Relaxed structures from a DFT study of Sb on As's site at the extrinsic stacking fault on (111) in GaAs (F-43m)

They can include metastable forms, forms that only their symmetry keeps from distorting, and reference structures, such as a clean host or a free molecule. Many lattices were held, and may come from another functional. Learned potentials proposed many of the starting structures, and made any amorphous part.

A periodic cell with the fault and a point defect at one site (83 As, 84 Ga and 1 Sb atoms), relaxed in r2SCAN:
168
Lattice="12.0318 -6.9465 0 0 13.8931 0 0 0 22.9622" pbc="T T T"
As 10.024 -3.472 2.433
As 0.001 0 2.433
As 4.011 0 2.432
As 8.021 0 2.433
As 12.03 0.001 2.433
As 2.006 3.473 2.432
As 6.016 3.473 2.432
As 10.029 3.475 2.433
As 4.011 6.945 2.433
As 8.024 6.948 2.434
As 2.006 10.416 2.433
As 6.016 10.416 2.433
Ga 12.03 -4.629 3.245
Ga 6.016 -1.161 3.245
Ga 8.024 2.318 3.246
Ga 2.003 5.789 3.245
Ga 6.02 5.789 3.246
Ga 2.007 12.732 3.246
Ga 8.022 -4.631 3.254
Ga 10.026 -1.157 3.252
Ga 4.011 2.315 3.253
Ga 10.028 5.789 3.252
Ga 0 9.262 3.254
Ga 4.011 9.26 3.252
As 8.021 -4.631 5.709
As 12.026 -4.628 5.698
As 6.016 -1.166 5.698
As 10.025 -1.157 5.707
As 4.011 2.315 5.706
As 8.027 2.319 5.698
As 1.999 5.792 5.697
As 6.022 5.792 5.698
As 10.028 5.79 5.707
As 0 9.261 5.709
As 4.011 9.26 5.707
As 2.005 12.727 5.698
Ga 10.026 -5.788 6.531
Ga 4.011 -2.317 6.53
Ga 8.022 -2.316 6.531
Ga 6.029 1.15 6.507
Ga 1.994 1.15 6.507
Ga 10.027 1.158 6.532
Ga 0 4.631 6.529
Ga 4.011 4.645 6.507
Ga 8.023 4.632 6.53
Ga 2.005 8.104 6.531
Ga 6.016 8.104 6.531
Ga 0 11.577 6.531
As 10.027 -5.788 9.001
As 8.02 -2.316 9.001
As 12.028 -2.314 9
As 1.986 1.145 8.968
As 6.036 1.146 8.968
As 10.026 1.158 9.002
As 8.025 4.633 9.001
As 4.011 4.652 8.969
As 2.005 8.102 9.001
As 6.016 8.103 9.001
As 0.001 11.577 9.001
As 4.011 11.573 9.001
Ga 4.011 2.314 9.687
Ga 8.021 -4.632 9.819
Ga 6.012 -1.161 9.822
Ga 10.023 -1.157 9.825
Ga -0.001 2.319 9.821
Ga 8.022 2.319 9.822
Ga 2.002 5.786 9.821
Ga 6.019 5.787 9.822
Ga 10.03 5.79 9.825
Ga 0 9.261 9.819
Ga 4.01 9.257 9.825
Ga 2.008 12.732 9.822
As 8.022 -4.632 12.271
As 11.995 -4.63 12.278
As 6.033 -1.192 12.278
As 10.021 -1.155 12.28
Sb 4.011 2.315 12.273
As 8.059 2.317 12.279
As 1.986 5.819 12.278
As 6.037 5.819 12.278
As 10.033 5.791 12.279
As 0.001 9.261 12.272
As 4.011 9.255 12.279
As 1.989 12.702 12.278
Ga 10.005 -3.47 13.103
Ga 4.011 -0.124 13.144
Ga 0.003 0.001 13.109
Ga 8.018 0.001 13.11
Ga 12.017 0.015 13.102
Ga 1.899 3.534 13.145
Ga 6.123 3.534 13.144
Ga 10.049 3.478 13.103
Ga 4.011 6.942 13.11
Ga 8.037 6.962 13.103
Ga 1.999 10.397 13.103
Ga 6.022 10.397 13.102
As 10.023 -3.472 15.574
As 0.005 0.001 15.578
As 4.011 -0.024 15.602
As 8.019 0.001 15.58
As 12.029 0.002 15.573
As 1.987 3.484 15.602
As 6.037 3.484 15.602
As 10.032 3.475 15.574
As 4.012 6.942 15.579
As 8.027 6.949 15.574
As 2.006 10.413 15.574
As 6.018 10.414 15.573
Ga 8.022 -4.631 16.398
Ga 12.021 -4.632 16.408
Ga 6.023 -1.169 16.408
Ga 10.026 -1.157 16.395
Ga 4.012 2.315 16.376
Ga 8.034 2.315 16.409
Ga 2.001 5.798 16.408
Ga 6.023 5.798 16.409
Ga 10.03 5.79 16.395
Ga 0.001 9.261 16.398
Ga 4.012 9.259 16.395
Ga 2 12.724 16.408
As 4.011 2.315 18.837
As 8.022 -4.632 18.852
As 12.028 -4.634 18.859
As 6.02 -1.163 18.859
As 10.028 -1.159 18.851
As 8.027 2.313 18.859
As 2.005 5.793 18.859
As 6.017 5.793 18.859
As 10.027 5.788 18.851
As 0.001 9.261 18.852
As 4.011 9.262 18.85
As 2.002 12.731 18.859
Ga 8.026 -2.318 19.672
Ga 2.008 1.158 19.664
Ga 6.015 1.157 19.664
Ga 10.03 1.155 19.673
Ga 0 4.63 19.669
Ga 4.011 4.629 19.664
Ga 8.023 4.631 19.67
Ga 12.029 4.628 19.673
Ga 2.007 8.107 19.672
Ga 6.016 8.107 19.672
Ga 10.024 8.102 19.673
Ga 4.011 11.576 19.67
As 10.026 -5.79 22.126
As 4.011 -2.317 22.124
As 8.022 -2.316 22.126
As 2.006 1.157 22.12
As 6.016 1.157 22.12
As 10.028 1.157 22.126
As 0 4.63 22.124
As 4.011 4.63 22.12
As 8.022 4.631 22.125
As 2.006 8.105 22.126
As 6.016 8.104 22.126
As 0 11.576 22.126
Ga 6.016 -3.474 22.941
Ga 10.027 -3.473 22.942
Ga 0.001 0 22.94
Ga 4.011 0 22.94
Ga 8.021 0 22.941
Ga 2.007 3.472 22.939
Ga 6.016 3.472 22.939
Ga 10.027 3.473 22.942
Ga 0 6.946 22.941
Ga 4.011 6.945 22.94
Ga 8.022 6.946 22.942
Ga 2.006 10.419 22.942

A periodic cell with the fault and a point defect at one site (83 As, 84 Ga and 1 Sb atoms), relaxed in r2SCAN:
168
Lattice="12.0318 -6.9465 0 0 13.8931 0 0 0 22.9622" pbc="T T T"
As 6.013 -3.473 2.435
As 10.016 -3.468 2.419
As 0 -0.001 2.427
As 4.012 -0.001 2.427
As 8.018 0.001 2.435
As 2.006 3.473 2.427
As 6.028 3.479 2.418
As 10.029 3.474 2.436
As 0 6.943 2.435
As 4.011 6.943 2.436
As 8.024 6.947 2.436
As 2.005 10.406 2.419
Ga 12.019 -4.624 3.225
Ga 4.025 2.323 3.225
Ga 2.006 12.719 3.226
Ga 8.02 -4.629 3.251
Ga 6.014 -1.157 3.254
Ga 10.024 -1.158 3.251
Ga 8.024 2.317 3.25
Ga 2.005 5.785 3.254
Ga 6.019 5.789 3.251
Ga 10.03 5.79 3.254
Ga 0.001 9.258 3.251
Ga 4.01 9.259 3.251
As 8.02 -4.629 5.706
As 12.014 -4.622 5.672
As 6.013 -1.157 5.712
As 10.024 -1.159 5.706
As 4.029 2.325 5.672
As 8.022 2.318 5.706
As 2.006 5.785 5.711
As 6.019 5.787 5.706
As 10.03 5.789 5.711
As 0.001 9.258 5.706
As 4.009 9.258 5.707
As 2.006 12.713 5.672
Ga 2.006 1.157 6.398
Ga 10.025 -5.786 6.531
Ga 8.019 -2.315 6.535
Ga 12.028 -2.317 6.531
Ga 6.018 1.16 6.532
Ga 10.026 1.157 6.53
Ga 4.015 4.629 6.532
Ga 8.025 4.632 6.535
Ga 2.006 8.1 6.535
Ga 6.016 8.103 6.53
Ga 0.003 11.573 6.531
Ga 4.008 11.574 6.532
As 8.015 -2.313 9.005
As 12.01 -2.286 9.004
Sb 2.005 1.157 9
As 6.054 1.161 9.004
As 10.027 1.157 9
As 8.027 4.634 9.005
As 12.017 4.595 9.004
As 4.033 4.661 9.004
As 2.005 8.096 9.004
As 6.016 8.103 9
As 9.989 8.107 9.003
As 4.026 11.541 9.005
Ga 6.012 -1.157 9.828
Ga 10.009 -1.143 9.827
Ga 8.044 2.322 9.827
Ga 12.027 2.292 9.827
Ga 2.005 5.783 9.828
Ga 6.033 5.803 9.828
Ga 10.03 5.79 9.828
Ga 4.015 9.237 9.828
Ga 7.999 9.268 9.827
Ga 11.924 -4.57 9.868
Ga 4.117 2.376 9.868
Ga 2.005 12.61 9.868
As 8.018 -4.628 12.282
As 12.011 -4.62 12.308
As 6.018 -1.159 12.28
As 10.022 -1.157 12.282
As 4.032 2.327 12.309
As 8.025 2.319 12.282
As 2.006 5.79 12.281
As 6.021 5.79 12.282
As 10.026 5.788 12.28
As 0.002 9.257 12.282
As 4.01 9.257 12.282
As 2.006 12.71 12.308
Ga 10.012 -3.465 13.128
Ga 4.014 -0.003 13.102
Ga 8.022 0.004 13.105
Ga 12.028 -0.003 13.105
Ga 2.006 3.476 13.102
Ga 6.031 3.481 13.128
Ga 10.03 3.471 13.105
Ga 4.015 6.944 13.106
Ga 12.029 6.944 13.101
Ga 8.022 6.951 13.105
Ga 2.005 10.402 13.128
Ga 6.012 10.417 13.105
As 10.02 -3.469 15.591
As 0.002 0 15.571
As 4.011 0 15.572
As 8.02 0.003 15.575
As 2.007 3.472 15.572
As 6.025 3.478 15.591
As 10.031 3.473 15.575
As -0.001 6.943 15.575
As 4.013 6.943 15.575
As 8.024 6.949 15.575
As 2.006 10.411 15.591
As 6.014 10.42 15.575
Ga 2.006 -1.159 16.393
Ga 6.015 -1.157 16.392
Ga 10.024 -1.152 16.401
Ga 0 2.316 16.393
Ga 4.014 2.316 16.393
Ga 8.029 2.316 16.401
Ga 12.03 2.31 16.4
Ga 2.006 5.787 16.392
Ga 6.021 5.794 16.401
Ga 10.03 5.79 16.392
Ga 4.015 9.257 16.401
Ga 8.016 9.263 16.401
As 2.006 -1.158 18.848
As 6.015 -1.157 18.846
As 0.001 2.315 18.847
As 4.011 2.315 18.848
As 2.006 5.787 18.846
As 10.029 5.79 18.846
As 8.019 -4.631 18.853
As 10.026 -1.155 18.853
As 8.025 2.316 18.854
As 6.018 5.791 18.854
As -0.001 9.259 18.853
As 4.013 9.259 18.854
Ga 10.027 -5.788 19.664
Ga 4.011 -2.316 19.664
Ga 8.019 -2.313 19.664
Ga 2.006 1.158 19.665
Ga 6.017 1.158 19.664
Ga 10.027 1.158 19.674
Ga 0 4.631 19.664
Ga 4.012 4.631 19.664
Ga 8.026 4.633 19.664
Ga 2.007 8.1 19.664
Ga 6.017 8.104 19.674
Ga 0.001 11.577 19.664
As 10.026 -5.788 22.119
As 8.016 -2.313 22.118
As 2.006 1.157 22.12
As 6.017 1.158 22.118
As 10.027 1.158 22.129
As -0.001 4.63 22.118
As 4.012 4.631 22.119
As 8.027 4.634 22.118
As 2.006 8.097 22.118
As 6.016 8.103 22.129
As 0.001 11.576 22.119
As 4.01 11.576 22.119
Ga 6.015 -3.473 22.941
Ga 10.021 -3.47 22.929
Ga 0 -0.001 22.935
Ga 4.012 -0.001 22.936
Ga 8.02 0.001 22.942
Ga 2.006 3.474 22.936
Ga 6.022 3.476 22.928
Ga 10.029 3.474 22.942
Ga 0.001 6.944 22.941
Ga 4.011 6.944 22.942
Ga 8.024 6.947 22.942
Ga 2.006 10.413 22.929

A periodic cell with the fault and a point defect at one site (83 As, 84 Ga and 1 Sb atoms), relaxed in r2SCAN:
168
Lattice="12.0318 -6.9465 0 0 13.8931 0 0 0 22.9622" pbc="T T T"
As 6.019 -3.476 2.441
As 10.026 -3.474 2.439
As 0 -0.001 2.434
As 4.011 -0.001 2.439
As 8.021 -0.001 2.433
As 2.006 3.473 2.439
As 6.013 3.471 2.441
As 10.027 3.472 2.439
As 0 6.95 2.441
As 4.011 6.946 2.433
As 8.021 6.946 2.439
As 2.005 10.419 2.439
Ga 8.023 -4.632 3.258
Ga 2.005 -1.158 3.254
Ga 6.018 -1.158 3.252
Ga 10.026 -1.157 3.252
Ga 0 2.315 3.254
Ga 4.009 2.314 3.258
Ga 8.021 2.313 3.253
Ga 2.007 5.789 3.252
Ga 6.015 5.789 3.252
Ga 10.027 5.789 3.254
Ga 0 9.264 3.258
Ga 4.012 9.26 3.252
As 8.021 -4.631 5.711
As 2.006 -1.159 5.708
As 6.02 -1.158 5.706
As 10.025 -1.156 5.706
As 0 2.316 5.708
As 4.011 2.315 5.711
As 8.02 2.312 5.706
As 2.008 5.791 5.706
As 6.013 5.789 5.706
As 10.026 5.788 5.708
As 0 9.261 5.711
As 4.012 9.258 5.706
Ga 10.026 -5.789 6.53
Ga 4.016 -2.318 6.522
Ga 8.023 -2.316 6.534
Ga 2.007 1.158 6.53
Ga 6.016 1.156 6.534
Ga 10.027 1.159 6.534
Ga 0.001 4.636 6.522
Ga 4.01 4.63 6.534
Ga 8.017 4.628 6.522
Ga 2.007 8.105 6.534
Ga 6.017 8.103 6.534
Ga 0 11.576 6.531
As 10.026 -5.789 8.997
As 4.022 -2.323 8.987
As 8.024 -2.317 9.003
As 2.006 1.157 8.997
As 6.014 1.155 9.003
As 10.026 1.16 9.003
As 0 4.643 8.987
As 4.008 4.63 9.003
As 8.009 4.624 8.987
As 2.006 8.107 9.003
As 6.018 8.102 9.004
As 0 11.577 8.997
Ga 8.023 -4.633 9.824
Ga 2.019 -1.167 9.798
Ga 6.018 -1.16 9.821
Ga 10.027 -1.156 9.821
Ga 0 2.331 9.798
Ga 4.008 2.313 9.824
Ga 8.018 2.314 9.821
Ga 2.004 5.791 9.821
Ga 6.013 5.786 9.821
Ga 10.012 5.78 9.798
Ga 0 9.264 9.824
Ga 4.013 9.26 9.821
As 2.024 -1.169 12.241
As 0 2.336 12.241
As 10.009 5.778 12.241
As 8.024 -4.633 12.279
As 6.018 -1.161 12.275
As 10.028 -1.156 12.274
As 4.008 2.313 12.279
As 8.018 2.316 12.274
As 2.003 5.791 12.274
As 6.014 5.786 12.274
As 0 9.264 12.279
As 4.014 9.262 12.275
Ga 0.001 -0.001 12.966
Ga 6.018 -3.475 13.103
Ga 10.028 -3.471 13.099
Ga 4.012 -0.004 13.099
Ga 8.021 0 13.097
Ga 2.003 3.476 13.099
Ga 6.013 3.471 13.102
Ga 10.022 3.473 13.099
Ga -0.001 6.949 13.102
Ga 4.01 6.946 13.097
Ga 8.02 6.942 13.099
Ga 2.008 10.419 13.1
As 6.023 -3.478 15.572
As 10.012 -3.44 15.572
Sb 0 -0.001 15.569
As 4.049 -0.005 15.572
As 8.022 0 15.568
As 10.004 3.443 15.572
As 2.021 3.507 15.572
As 6.009 3.47 15.572
As 4.01 6.946 15.568
As 7.985 6.942 15.572
As 0 6.953 15.572
As 2.028 10.389 15.572
Ga 8.026 -4.634 16.396
Ga 2.113 -1.22 16.438
Ga 6.039 -1.166 16.395
Ga 10.022 -1.135 16.395
Ga 4.007 2.312 16.395
Ga 8.004 2.3 16.395
Ga 0.001 2.438 16.438
Ga 9.92 5.727 16.438
Ga 2.01 5.811 16.395
Ga 5.994 5.781 16.395
Ga 4.029 9.246 16.395
Ga 0.001 9.266 16.395
As 4.012 2.315 18.849
As 0 9.26 18.85
As 8.02 -4.631 18.85
As 2.027 -1.171 18.881
As 6.02 -1.162 18.852
As 10.028 -1.153 18.852
As 0 2.339 18.881
As 8.017 2.314 18.852
As 2.004 5.793 18.852
As 6.012 5.784 18.852
As 10.006 5.776 18.881
As 4.016 9.26 18.852
Ga 10.023 -5.787 19.668
Ga 4.027 -2.325 19.693
Ga 8.026 -2.315 19.669
Ga 2.009 1.159 19.668
Ga 6.016 1.153 19.669
Ga 10.024 1.16 19.669
Ga 0 4.647 19.693
Ga 4.007 4.631 19.669
Ga 8.007 4.622 19.693
Ga 2.009 8.106 19.669
Ga 6.017 8.099 19.669
Ga 0 11.573 19.668
As 10.026 -5.789 22.125
As 4.019 -2.321 22.142
As 8.024 -2.317 22.125
As 2.006 1.157 22.125
As 6.014 1.156 22.125
As 10.026 1.16 22.125
As 0 4.64 22.142
As 4.008 4.629 22.125
As 8.013 4.626 22.142
As 2.006 8.106 22.125
As 6.017 8.102 22.125
As 0 11.576 22.125
Ga 10.027 -3.474 22.946
Ga 0 -0.001 22.941
Ga 4.011 -0.001 22.946
Ga 8.022 0 22.941
Ga 2.005 3.472 22.946
Ga 10.027 3.473 22.946
Ga 4.011 6.946 22.94
Ga 8.022 6.946 22.946
Ga 2.006 10.419 22.946
Ga 6.024 -3.478 22.95
Ga 6.009 3.469 22.95
Ga 0 6.954 22.95

A periodic cell with the fault and a point defect at one site (83 As, 84 Ga and 1 Sb atoms), relaxed in r2SCAN:
168
Lattice="12.0318 -6.9465 0 0 13.8931 0 0 0 22.9622" pbc="T T T"
As 6.015 -3.473 2.432
As 10.027 -3.473 2.432
As 4.011 -0.024 2.399
As 8.025 -0.002 2.434
As 1.986 3.484 2.399
As 6.036 3.484 2.399
As 10.026 3.474 2.433
As 0 6.946 2.431
As 8.021 6.945 2.433
As 12.029 6.945 2.433
As 4.011 6.95 2.434
As 2.006 10.421 2.433
Ga 4.012 2.315 3.114
Ga 8.021 -4.631 3.247
Ga 0 9.262 3.247
Ga 2.002 -1.156 3.251
Ga 6.021 -1.157 3.251
Ga 10.03 -1.159 3.256
Ga -0.001 2.313 3.25
Ga 8.023 2.312 3.252
Ga 2.008 5.791 3.251
Ga 6.013 5.791 3.252
Ga 10.024 5.788 3.257
Ga 4.01 9.265 3.256
As 8.021 -4.631 5.703
As 11.995 -4.633 5.709
As 6.037 -1.19 5.71
As 10.033 -1.161 5.712
Sb 4.011 2.315 5.703
As 8.059 2.313 5.711
As 1.989 5.821 5.71
As 6.033 5.822 5.71
As 10.021 5.786 5.713
As 0 9.262 5.703
As 4.01 9.269 5.713
As 1.986 12.704 5.71
Ga 4.012 -2.312 6.542
Ga 8.038 -2.332 6.536
Ga 10.049 1.152 6.536
Ga 0.005 4.629 6.542
Ga 8.019 4.629 6.542
Ga 12.017 4.615 6.536
Ga 1.999 8.125 6.535
Ga 6.023 8.126 6.536
Ga 10.005 8.1 6.535
Ga 1.899 1.096 6.576
Ga 6.123 1.096 6.577
Ga 4.011 4.754 6.577
As 4.011 -2.311 9.011
As 8.026 -2.319 9.007
As 1.986 1.147 9.034
As 6.037 1.146 9.035
As 10.033 1.155 9.007
As 0.004 4.629 9.01
As 8.018 4.629 9.011
As 12.028 4.628 9.007
As 4.011 4.654 9.034
As 2.004 8.109 9.006
As 6.016 8.11 9.007
As 10.022 8.103 9.007
Ga 8.021 -4.632 9.831
Ga 12.02 -4.631 9.84
Ga 6.022 -1.168 9.841
Ga 10.029 -1.16 9.827
Ga 4.011 2.314 9.808
Ga 8.034 2.315 9.841
Ga 2 5.799 9.84
Ga 6.022 5.799 9.841
Ga 10.023 5.787 9.827
Ga 0.001 9.263 9.831
Ga 4.01 9.265 9.827
Ga 2 12.725 9.841
As 8.022 -4.631 12.283
As 12.027 -4.628 12.289
As 6.017 -1.164 12.289
As 10.026 -1.158 12.28
As 4.011 2.315 12.267
As 8.028 2.318 12.289
As 2.001 5.792 12.288
As 6.021 5.793 12.289
As 10.027 5.79 12.281
As 0 9.262 12.283
As 4.01 9.262 12.281
As 2.005 12.73 12.289
Ga 10.022 -3.471 13.11
Ga 0 0 13.103
Ga 4.011 0.002 13.1
Ga 8.022 0 13.103
Ga 12.028 0.002 13.108
Ga 2.007 3.472 13.1
Ga 6.015 3.472 13.1
Ga 10.031 3.476 13.11
Ga 4.01 6.947 13.103
Ga 8.025 6.949 13.11
Ga 2.005 10.415 13.11
Ga 6.015 10.415 13.109
As 10.025 -3.471 15.577
As 0.002 0.001 15.571
As 4.011 0.001 15.57
As 8.02 0.001 15.571
As 12.03 0.001 15.575
As 2.007 3.473 15.569
As 6.016 3.473 15.569
As 10.03 3.475 15.577
As 4.011 6.944 15.571
As 8.025 6.948 15.577
As 2.007 10.417 15.577
As 6.016 10.417 15.576
Ga 8.022 -4.63 16.397
Ga 2.007 -1.158 16.39
Ga 6.016 -1.158 16.39
Ga 10.024 -1.154 16.393
Ga 0.001 2.316 16.389
Ga 4.012 2.316 16.391
Ga 8.022 2.317 16.39
Ga 2.005 5.789 16.389
Ga 6.018 5.788 16.39
Ga 10.032 5.792 16.393
Ga 0.001 9.262 16.397
Ga 4.012 9.258 16.393
As 2.006 -1.158 18.844
As 6.016 -1.159 18.843
As 10.022 -1.154 18.845
As 0 2.316 18.843
As 4.012 2.315 18.845
As 8.022 2.317 18.844
As 2.005 5.788 18.843
As 6.018 5.788 18.844
As 10.033 5.792 18.845
As 4.011 9.256 18.845
As 8.021 -4.631 18.851
As 0.001 9.262 18.851
Ga 10.028 -5.786 19.665
Ga 8.02 -2.315 19.665
Ga 12.027 -2.313 19.653
Ga 2.006 1.158 19.66
Ga 6.018 1.157 19.66
Ga 10.025 1.16 19.665
Ga 4.011 4.632 19.66
Ga 8.028 4.635 19.654
Ga 2.006 8.102 19.665
Ga 6.017 8.102 19.665
Ga 0.003 11.577 19.665
Ga 4.011 11.571 19.653
As 10.028 -5.787 22.121
As 8.019 -2.315 22.121
As 12.021 -2.31 22.104
As 2.005 1.157 22.114
As 6.018 1.157 22.114
As 10.025 1.16 22.121
As 4.012 4.631 22.114
As 8.032 4.638 22.105
As 2.005 8.102 22.121
As 6.016 8.102 22.121
As 0.002 11.578 22.122
As 4.01 11.565 22.105
Ga 10.026 -3.471 22.938
Ga 0.002 0.001 22.937
Ga 4.012 -0.016 22.913
Ga 8.021 0 22.939
Ga 12.03 0 22.937
Ga 1.992 3.482 22.914
Ga 6.031 3.481 22.914
Ga 10.028 3.475 22.938
Ga 4.011 6.945 22.938
Ga 8.023 6.947 22.938
Ga 2.006 10.418 22.938
Ga 6.016 10.418 22.937

A periodic cell with the fault and a point defect at one site (83 As, 84 Ga and 1 Sb atoms), relaxed in r2SCAN:
168
Lattice="12.0318 -6.9465 0 0 13.8931 0 0 0 22.9622" pbc="T T T"
As 6.022 -3.477 2.435
As 10.011 -3.441 2.436
Sb 0.001 0 2.433
As 4.049 -0.002 2.437
As 8.022 0 2.432
As 10.006 3.442 2.436
As 2.022 3.506 2.437
As 6.011 3.471 2.435
As 4.011 6.946 2.431
As 7.986 6.944 2.436
As 0 6.953 2.435
As 2.026 10.389 2.437
Ga 8.024 -4.632 3.259
Ga 2.113 -1.219 3.299
Ga 6.039 -1.165 3.256
Ga 10.022 -1.136 3.256
Ga 4.009 2.314 3.26
Ga 8.005 2.301 3.256
Ga 0.001 2.439 3.299
Ga 9.921 5.727 3.298
Ga 2.011 5.81 3.256
Ga 5.996 5.783 3.256
Ga 4.028 9.247 3.256
Ga 0.001 9.265 3.259
As 8.02 -4.63 5.713
As 2.028 -1.17 5.742
As 6.02 -1.161 5.714
As 10.029 -1.153 5.714
As 0.001 2.339 5.742
As 4.013 2.316 5.714
As 8.017 2.315 5.714
As 2.004 5.793 5.714
As 6.013 5.784 5.713
As 10.006 5.776 5.741
As 0.001 9.26 5.714
As 4.016 9.26 5.713
Ga 10.024 -5.787 6.534
Ga 8.027 -2.313 6.537
Ga 2.01 1.159 6.536
Ga 6.018 1.153 6.538
Ga 10.023 1.16 6.538
Ga 4.007 4.634 6.538
Ga 2.01 8.106 6.538
Ga 6.017 8.099 6.537
Ga 0.001 11.574 6.535
Ga 4.027 -2.325 6.561
Ga 0.001 4.648 6.561
Ga 8.008 4.623 6.561
As 10.027 -5.789 9.005
As 4.019 -2.321 9.024
As 8.024 -2.316 9.007
As 2.006 1.157 9.006
As 6.014 1.155 9.007
As 10.025 1.16 9.007
As 0 4.64 9.024
As 4.008 4.63 9.007
As 8.014 4.626 9.024
As 2.007 8.106 9.007
As 6.018 8.102 9.007
As 0.001 11.578 9.005
Ga 8.023 -4.632 9.826
Ga 2.007 -1.159 9.825
Ga 6.022 -1.158 9.832
Ga 10.023 -1.153 9.832
Ga 0 2.316 9.825
Ga 4.009 2.314 9.827
Ga 8.018 2.31 9.832
Ga 2.008 5.793 9.832
Ga 6.01 5.789 9.832
Ga 10.025 5.788 9.825
Ga 0 9.263 9.826
Ga 4.013 9.256 9.832
As 8.022 -4.631 12.277
As 2.006 -1.158 12.278
As 6.019 -1.157 12.282
As 10.025 -1.156 12.282
As 0.001 2.315 12.277
As 4.012 2.316 12.279
As 8.022 2.312 12.282
As 2.008 5.79 12.282
As 6.014 5.79 12.282
As 10.027 5.789 12.277
As 0.001 9.261 12.278
As 4.011 9.259 12.282
Ga 6.015 -3.473 13.099
Ga 10.027 -3.474 13.099
Ga 0 0 13.101
Ga 4.011 -0.001 13.1
Ga 8.021 -0.001 13.11
Ga 2.005 3.473 13.1
Ga 6.018 3.474 13.1
Ga 10.026 3.473 13.1
Ga 0 6.945 13.1
Ga 4.011 6.946 13.11
Ga 8.021 6.946 13.099
Ga 2.006 10.419 13.1
As 6.012 -3.471 15.567
As 10.027 -3.473 15.567
As 0.001 0 15.569
As 4.012 0 15.568
As 8.022 -0.001 15.577
As 2.007 3.473 15.568
As 6.022 3.476 15.568
As 10.028 3.472 15.568
As 0.001 6.941 15.568
As 4.012 6.946 15.577
As 8.022 6.947 15.567
As 2.006 10.419 15.568
Ga 8.017 -4.628 16.38
Ga 2.007 -1.158 16.387
Ga 6.015 -1.158 16.392
Ga 10.028 -1.16 16.392
Ga 0.001 2.316 16.387
Ga 4.017 2.318 16.38
Ga 8.024 2.316 16.392
Ga 2.006 5.787 16.392
Ga 6.019 5.789 16.392
Ga 10.027 5.788 16.387
Ga 0.001 9.256 16.38
Ga 4.011 9.263 16.392
As 8.011 -4.625 18.83
As 2.007 -1.159 18.84
As 6.015 -1.157 18.846
As 10.027 -1.16 18.846
As 0.001 2.315 18.84
As 4.022 2.321 18.831
As 8.023 2.316 18.847
As 2.006 5.787 18.847
As 6.018 5.789 18.846
As 10.027 5.788 18.84
As 0.001 9.249 18.831
As 4.01 9.262 18.846
Ga 10.013 -5.781 19.639
Ga 2.021 1.165 19.639
Ga 0.001 11.561 19.639
Ga 4.01 -2.315 19.663
Ga 8.021 -2.315 19.662
Ga 6.018 1.158 19.662
Ga 10.028 1.156 19.662
Ga 0.001 4.628 19.663
Ga 4.013 4.631 19.662
Ga 8.024 4.632 19.662
Ga 2.006 8.103 19.662
Ga 6.016 8.105 19.662
As 10.008 -5.778 22.087
As 4.014 -2.317 22.12
As 8.022 -2.316 22.119
As 2.026 1.168 22.087
As 6.016 1.158 22.119
As 10.027 1.158 22.119
As 0 4.633 22.12
As 4.01 4.63 22.119
As 8.019 4.63 22.12
As 2.005 8.104 22.119
As 6.016 8.104 22.119
As 0.001 11.555 22.087
Ga 0.001 0 22.805
Ga 6.019 -3.475 22.94
Ga 10.029 -3.471 22.939
Ga 4.013 -0.003 22.939
Ga 8.022 0 22.937
Ga 2.003 3.475 22.939
Ga 6.014 3.472 22.941
Ga 10.024 3.475 22.939
Ga 0 6.949 22.941
Ga 4.011 6.946 22.937
Ga 8.021 6.944 22.939
Ga 2.01 10.42 22.939
